Relaxed structures: Fd-3m C(100) on P213 ZrOS(100)

5 cells of C(100) on 1 of ZrOS(100), with [031] along [010]; the film is strained by +1.4% and +1.4% in the plane and −0.3% along its normal. The learned potential PET-MAD placed the film on the substrate, for up to three pairs of terminations. DFT then relaxed up to 6 Å on each side of the interface, with the rest of the substrate held and the rest of the film rigid, and the same atoms of each slab alone.

The strained slab of Fd-3m C(100) alone (C80H10), relaxed in r2SCAN+rVV10:
90
Lattice="5.708 0 0 0 5.708 0 0 0 28" pbc="T T F"
C 4.288 5.123 6.862
C 1.523 0.887 7.044
C 0.391 3.22 7.04
C 2.763 1.497 7.055
C 1.631 3.824 7.05
C 3.848 0.581 7.654
C 0.528 1.846 7.71
C 2.628 2.873 7.716
C 5.049 4.154 7.671
C 1.573 5.206 7.717
C 5.014 1.24 8.531
C 3.846 3.479 8.542
C 0.41 4.734 8.663
C 2.733 5.687 8.657
C 1.577 2.36 8.751
C 4.438 2.359 9.447
C 5.563 0.117 9.512
C 3.309 4.607 9.51
C 2.155 1.193 9.557
C 1.003 3.53 9.559
C 1.004 0.651 10.421
C 3.302 1.782 10.396
C 5.565 2.941 10.398
C 2.154 4.071 10.42
C 4.436 5.217 10.402
C 3.862 0.649 11.293
C 0.437 1.79 11.293
C 2.72 2.932 11.293
C 5.004 4.074 11.293
C 1.579 5.215 11.293
C 2.72 0.078 12.181
C 5.004 1.22 12.181
C 1.579 2.361 12.181
C 3.862 3.503 12.181
C 0.437 4.644 12.181
C 5.574 0.078 13.068
C 2.15 1.22 13.068
C 4.433 2.361 13.068
C 1.008 3.503 13.068
C 3.291 4.644 13.068
C 1.008 0.649 13.955
C 3.291 1.79 13.955
C 5.574 2.932 13.955
C 2.15 4.074 13.955
C 4.433 5.215 13.955
C 3.862 0.649 14.843
C 0.437 1.79 14.843
C 2.72 2.932 14.843
C 5.004 4.074 14.843
C 1.579 5.215 14.843
C 2.72 0.078 15.73
C 5.004 1.22 15.73
C 1.579 2.361 15.73
C 3.862 3.503 15.73
C 0.437 4.644 15.73
C 5.574 0.078 16.613
C 2.15 1.219 16.613
C 4.433 2.361 16.613
C 1.008 3.502 16.613
C 3.291 4.644 16.613
C 1.008 0.649 17.498
C 3.291 1.79 17.498
C 5.574 2.932 17.498
C 2.15 4.074 17.498
C 4.433 5.215 17.498
C 3.86 0.648 18.378
C 0.435 1.79 18.378
C 2.718 2.931 18.378
C 5.001 4.073 18.378
C 1.577 5.214 18.378
C 2.715 0.075 19.276
C 4.998 1.217 19.276
C 1.573 2.359 19.276
C 3.857 3.5 19.276
C 0.432 4.642 19.276
C 5.706 0.145 20.108
C 2.281 1.286 20.108
C 4.565 2.428 20.108
C 1.14 3.57 20.108
C 3.423 4.711 20.108
H 0.899 0.592 20.369
H 3.182 1.733 20.369
H 5.465 2.875 20.369
H 2.041 4.016 20.369
H 4.324 5.158 20.369
H 1.913 1.1 21.117
H 4.196 2.242 21.117
H 0.771 3.384 21.117
H 3.054 4.525 21.117
H 5.337 5.667 21.117

The interface (C80H10O14S14Zr14), relaxed in r2SCAN+rVV10:
132
Lattice="5.708 0 0 0 5.708 0 0 0 48" pbc="T T F"
O 0.837 0.576 6.753
Zr 4.854 1.415 6.921
S 3.427 5.129 6.851
O 3.295 2.33 7.902
S 0.43 3.29 7.858
Zr 1.885 0.961 8.391
Zr 3.895 3.849 9.166
S 5.213 0.503 9.616
O 2.337 5.128 9.691
S 2.393 2.365 10.712
O 5.17 3.416 10.76
Zr 1.05 4.66 11.229
Zr 4.686 1.832 12.017
O 0.54 0.54 12.5
S 3.327 5.235 12.567
S 0.473 3.327 13.513
O 3.394 2.314 13.58
Zr 1.832 1.022 14.062
Zr 3.876 3.876 14.871
S 5.235 0.473 15.421
O 2.314 5.168 15.354
S 2.381 2.381 16.367
O 5.168 3.394 16.434
Zr 1.022 4.686 16.916
Zr 4.686 1.832 17.725
O 0.54 0.54 18.208
S 3.327 5.235 18.275
S 0.473 3.327 19.221
O 3.394 2.314 19.288
Zr 1.832 1.022 19.77
Zr 3.911 3.846 20.623
O 2.299 5.123 20.986
S 5.211 0.451 21.085
S 2.324 2.352 22.085
O 5.17 3.373 22.289
Zr 1.04 4.71 22.549
Zr 4.532 1.758 23.497
O 0.349 0.439 23.89
S 3.209 5.141 23.887
O 3.389 2.183 25.035
Zr 1.8 1.088 25.197
S 0.411 3.26 25.359
C 0.914 2.437 26.905
C 2.223 5.494 27.1
C 4.579 0.853 27.201
C 2.863 4.19 27.233
C 5.183 5.318 27.195
C 5.5 1.913 27.804
C 1.973 3.114 27.784
C 4.235 4.306 27.846
C 3.206 0.719 27.871
C 0.867 5.381 27.872
C 2.613 1.952 28.676
C 4.841 3.082 28.667
C 0.39 0.843 28.797
C 1.359 4.221 28.788
C 3.71 5.381 28.894
C 3.725 2.521 29.596
C 0.266 3.644 29.636
C 4.893 0.243 29.695
C 1.481 1.398 29.651
C 2.553 4.802 29.697
C 4.303 1.39 30.538
C 0.872 2.523 30.536
C 3.145 3.654 30.537
C 2.014 0.246 30.559
C 5.438 4.8 30.553
C 3.155 0.809 31.431
C 5.438 1.951 31.431
C 2.013 3.092 31.431
C 4.296 4.234 31.431
C 0.872 5.376 31.431
C 0.301 0.809 32.318
C 2.584 1.951 32.318
C 4.867 3.092 32.318
C 1.443 4.234 32.318
C 3.726 5.376 32.318
C 4.867 0.239 33.205
C 1.443 1.38 33.205
C 3.726 2.522 33.205
C 0.301 3.663 33.205
C 2.584 4.805 33.205
C 2.013 0.239 34.093
C 4.296 1.38 34.093
C 0.872 2.522 34.093
C 3.155 3.663 34.093
C 5.438 4.805 34.093
C 3.155 0.809 34.98
C 5.438 1.951 34.98
C 2.013 3.092 34.98
C 4.296 4.234 34.98
C 0.872 5.376 34.98
C 0.301 0.809 35.867
C 2.584 1.951 35.867
C 4.867 3.092 35.867
C 1.443 4.234 35.867
C 3.726 5.376 35.867
C 4.867 0.239 36.75
C 1.443 1.38 36.75
C 3.726 2.522 36.75
C 0.301 3.663 36.75
C 2.584 4.805 36.75
C 2.013 0.239 37.635
C 4.296 1.38 37.635
C 0.872 2.522 37.635
C 3.155 3.663 37.635
C 5.438 4.805 37.635
C 3.156 0.807 38.516
C 5.439 1.948 38.516
C 2.014 3.09 38.516
C 4.297 4.232 38.516
C 0.872 5.373 38.516
C 0.303 0.804 39.413
C 2.586 1.945 39.413
C 4.87 3.087 39.413
C 1.445 4.229 39.413
C 3.728 5.37 39.413
C 4.801 0.37 40.245
C 1.376 1.512 40.245
C 3.659 2.654 40.245
C 0.234 3.795 40.245
C 2.517 4.937 40.245
H 2.07 0.129 40.507
H 4.354 1.271 40.507
H 0.929 2.413 40.507
H 3.212 3.554 40.507
H 5.495 4.696 40.507
H 4.986 0.001 41.254
H 1.562 1.143 41.254
H 3.845 2.285 41.254
H 0.42 3.426 41.254
H 2.703 4.568 41.254

The interface (C80H10O14S14Zr14), relaxed in r2SCAN+rVV10:
132
Lattice="5.708 0 0 0 5.708 0 0 0 50.4" pbc="T T F"
S 5.55 0.614 7.278
O 5.296 3.346 8.296
Zr 0.767 4.808 8.829
Zr 4.797 1.88 9.456
S 3.228 5.301 9.809
O 0.475 0.588 10.185
O 3.336 2.386 10.928
S 0.463 3.357 11.089
Zr 1.879 1.055 11.581
Zr 3.884 3.859 12.322
O 2.33 5.158 12.805
S 5.209 0.477 12.922
S 2.381 2.381 13.838
O 5.168 3.394 13.906
Zr 1.022 4.686 14.388
Zr 4.686 1.832 15.197
O 0.54 0.54 15.679
S 3.327 5.235 15.747
S 0.473 3.327 16.692
O 3.394 2.314 16.76
Zr 1.832 1.022 17.242
Zr 3.876 3.876 18.051
O 2.314 5.168 18.533
S 5.235 0.473 18.601
S 2.381 2.381 19.546
O 5.168 3.394 19.614
Zr 1.022 4.686 20.096
Zr 4.686 1.832 20.905
O 0.54 0.54 21.387
S 3.327 5.235 21.455
S 0.479 3.33 22.417
O 3.372 2.328 22.45
Zr 1.833 1.019 22.953
Zr 3.866 3.872 23.754
S 5.198 0.506 24.191
O 2.359 5.198 24.298
S 2.404 2.352 25.306
O 5.089 3.46 25.367
Zr 0.915 4.709 25.707
Zr 4.719 1.802 26.687
O 0.205 0.308 26.984
S 0.94 3.102 27.802
C 3.833 1.734 28.843
C 5.442 3.75 28.843
C 2.313 2.475 28.969
C 1.365 0.077 29.117
C 2.617 5.165 29.058
C 3.599 0.436 29.711
C 4.77 2.679 29.704
C 0.288 4.889 29.708
C 1.481 1.451 29.775
C 2.533 3.788 29.778
C 0.238 2.037 30.59
C 4.819 5.531 30.554
C 3.703 3.282 30.658
C 1.371 4.279 30.7
C 2.562 0.95 30.753
C 5.389 0.929 31.494
C 0.804 3.182 31.544
C 4.26 4.39 31.518
C 3.118 2.102 31.569
C 1.969 5.481 31.579
C 0.819 0.355 32.423
C 4.257 1.511 32.423
C 1.963 2.642 32.44
C 5.387 3.787 32.423
C 3.115 4.931 32.435
C 3.679 0.362 33.315
C 1.395 1.504 33.315
C 4.82 2.646 33.315
C 2.537 3.787 33.315
C 0.254 4.929 33.315
C 2.537 0.933 34.203
C 0.254 2.075 34.203
C 3.679 3.216 34.203
C 1.395 4.358 34.203
C 4.82 5.5 34.203
C 5.391 0.933 35.09
C 3.108 2.075 35.09
C 0.825 3.216 35.09
C 4.249 4.358 35.09
C 1.966 5.5 35.09
C 0.825 0.362 35.977
C 4.249 1.504 35.977
C 1.966 2.646 35.977
C 5.391 3.787 35.977
C 3.108 4.929 35.977
C 3.679 0.362 36.864
C 1.395 1.504 36.864
C 4.82 2.646 36.864
C 2.537 3.787 36.864
C 0.254 4.929 36.864
C 2.537 0.933 37.752
C 0.254 2.075 37.752
C 3.679 3.216 37.752
C 1.395 4.358 37.752
C 4.82 5.5 37.752
C 5.391 0.933 38.635
C 3.108 2.075 38.635
C 0.825 3.217 38.635
C 4.249 4.358 38.635
C 1.966 5.5 38.635
C 0.825 0.362 39.52
C 4.249 1.504 39.52
C 1.966 2.646 39.52
C 5.391 3.787 39.52
C 3.108 4.929 39.52
C 3.676 0.363 40.4
C 1.393 1.505 40.4
C 4.818 2.646 40.4
C 2.535 3.788 40.4
C 0.251 4.929 40.4
C 2.531 0.935 41.297
C 0.248 2.077 41.297
C 3.673 3.219 41.297
C 1.39 4.36 41.297
C 4.815 5.502 41.297
C 5.523 0.866 42.13
C 3.24 2.008 42.13
C 0.956 3.15 42.13
C 4.381 4.291 42.13
C 2.098 5.433 42.13
H 0.715 0.419 42.391
H 4.14 1.561 42.391
H 1.857 2.703 42.391
H 5.282 3.844 42.391
H 2.999 4.986 42.391
H 5.154 1.052 43.139
H 2.871 2.194 43.139
H 0.587 3.336 43.139
H 4.012 4.477 43.139
H 1.729 5.619 43.139
